Relaxed structures: Li2SrSnSe4

In Li2SrSnSe4, a fraction x of the Se atoms was replaced by Te. Every composition used one cell of 8 atoms with 4 of these sites, and the atoms and the lattice relaxed.

Li2SrSnSe4 (I-42m), relaxed in LDA (GPAW):
{"group": "I-42m", "cell": {"a": 6.93, "c": 7.965}, "sites": [["Li", "4d", 0, 0.5, 0.25], ["Se", "8i", 0.2102, 0.2102, 0.3196], ["Sn", "2b", 0, 0, 0.5], ["Sr", "2a", 0, 0, 0]]}

Li2SrSnSe4 (I-42m), relaxed in r2SCAN-L (VASP):
{"group": "I-42m", "cell": {"a": 7.004, "c": 8.377}, "sites": [["Li", "4d", 0, 0.5, 0.25], ["Se", "8i", 0.2096, 0.2096, 0.3261], ["Sn", "2b", 0, 0, 0.5], ["Sr", "2a", 0, 0, 0]]}

Li2SrSnSe4 (I-42m), relaxed in BLYP (SIESTA):
{"group": "I-42m", "cell": {"a": 7.135, "c": 8.888}, "sites": [["Li", "4d", 0, 0.5, 0.25], ["Se", "8i", 0.2118, 0.2118, 0.3295], ["Sn", "2b", 0, 0, 0.5], ["Sr", "2a", 0, 0, 0]]}

Li2SrSnTeSe3 (Cm), relaxed in PBEsol (our DFT code):
{"group": "Cm", "cell": {"a": 8.256, "b": 9.856, "c": 6.553, "beta": 128.29}, "sites": [["Li", "4b", 0.4714, 0.2367, 0.4963], ["Se", "2a", 0.0449, 0.5, 0.4263], ["Se", "4b", 0.189, 0.2899, 0.002], ["Sn", "2a", 0.0211, 0.5, 0.0218], ["Sr", "2a", 0.4914, 0.5, 0.9795], ["Te", "2a", 0.1217, 0, 0.5758]]}

Li2SrSnTeSe3 (Cm), relaxed in LDA (GPAW):
{"group": "Cm", "cell": {"a": 8.128, "b": 9.742, "c": 6.483, "beta": 128.19}, "sites": [["Li", "4b", 0.4697, 0.2369, 0.4965], ["Se", "2a", 0.0446, 0.5, 0.427], ["Se", "4b", 0.1903, 0.2893, 0.0018], ["Sn", "2a", 0.0211, 0.5, 0.0218], ["Sr", "2a", 0.4931, 0.5, 0.9805], ["Te", "2a", 0.1211, 0, 0.5741]]}

Li2SrSnTeSe3 (Cm), relaxed in BLYP (SIESTA) (doubtful: it relaxed to a cell whose proportions differ from the given one's by over 8%):
{"group": "Cm", "cell": {"a": 9.312, "b": 10.092, "c": 6.87, "beta": 131.06}, "sites": [["Li", "4b", 0.485, 0.2357, 0.495], ["Se", "2a", 0.061, 0.5, 0.438], ["Se", "4b", 0.1708, 0.2866, 0.0029], ["Sn", "2a", 0.0163, 0.5, 0.0186], ["Sr", "2a", 0.4869, 0.5, 0.9722], ["Te", "2a", 0.1241, 0, 0.5753]]}

Li2SrSnTe2Se2 (Fmm2), relaxed in LDA (GPAW):
{"group": "Fmm2", "cell": {"a": 9.735, "b": 10.534, "c": 8.186}, "sites": [["Li", "8b", 0.25, 0.25, 0.305], ["Se", "8d", 0.2106, 0, 0.301], ["Sn", "4a", 0, 0, 0.4799], ["Sr", "4a", 0, 0, 0.9873], ["Te", "8c", 0, 0.2156, 0.6604]]}

Li2SrSnTe2Se2 (Fmm2), relaxed in r2SCAN-L (VASP):
{"group": "Fmm2", "cell": {"a": 10.264, "b": 10.51, "c": 8.58}, "sites": [["Li", "8b", 0.25, 0.25, 0.257], ["Se", "8d", 0.2067, 0, 0.3221], ["Sn", "4a", 0, 0, 0.4866], ["Sr", "4a", 0, 0, 0.0044], ["Te", "8c", 0, 0.21, 0.6754]]}

Li2SrSnTe3Se (Cm), relaxed in PBEsol (our DFT code):
{"group": "Cm", "cell": {"a": 8.476, "b": 10.651, "c": 6.677, "beta": 129.26}, "sites": [["Li", "4b", 0.4787, 0.2369, 0.5085], ["Se", "2a", 0.4735, 0, 0.5755], ["Sn", "2a", 0.4974, 0, 0.9755], ["Sr", "2a", 0.0141, 0, 0.0098], ["Te", "2a", 0.3983, 0.5, 0.4158], ["Te", "4b", 0.3296, 0.2133, 0.0032]]}

Li2SrSnTe3Se (Cm), relaxed in LDA (GPAW):
{"group": "Cm", "cell": {"a": 8.35, "b": 10.55, "c": 6.59, "beta": 129.24}, "sites": [["Li", "4b", 0.4683, 0.2629, 0.4914], ["Se", "2a", 0.4001, 0.5, 0.4256], ["Sn", "2a", 0.0221, 0.5, 0.0249], ["Sr", "2a", 0.0054, 0, 0.9923], ["Te", "2a", 0.4834, 0, 0.583], ["Te", "4b", 0.3262, 0.2139, 0.9958]]}

Li2SrSnTe4 (I-42m), relaxed in PBEsol (our DFT code):
{"group": "I-42m", "cell": {"a": 7.606, "c": 8.507}, "sites": [["Li", "4d", 0, 0.5, 0.25], ["Sn", "2b", 0, 0, 0.5], ["Sr", "2a", 0, 0, 0], ["Te", "8i", 0.2104, 0.2104, 0.3162]]}

Li2SrSnTe4 (I-42m), relaxed in LDA (GPAW):
{"group": "I-42m", "cell": {"a": 7.518, "c": 8.394}, "sites": [["Li", "4d", 0, 0.5, 0.25], ["Sn", "2b", 0, 0, 0.5], ["Sr", "2a", 0, 0, 0], ["Te", "8i", 0.2112, 0.2112, 0.3161]]}

Li2SrSnTe4 (I-42m), relaxed in BLYP (SIESTA) (doubtful: it relaxed to a cell whose proportions differ from the given one's by over 8%):
{"group": "I-42m", "cell": {"a": 7.707, "c": 9.687}, "sites": [["Li", "4d", 0, 0.5, 0.25], ["Sn", "2b", 0, 0, 0.5], ["Sr", "2a", 0, 0, 0], ["Te", "8i", 0.2144, 0.2144, 0.3313]]}
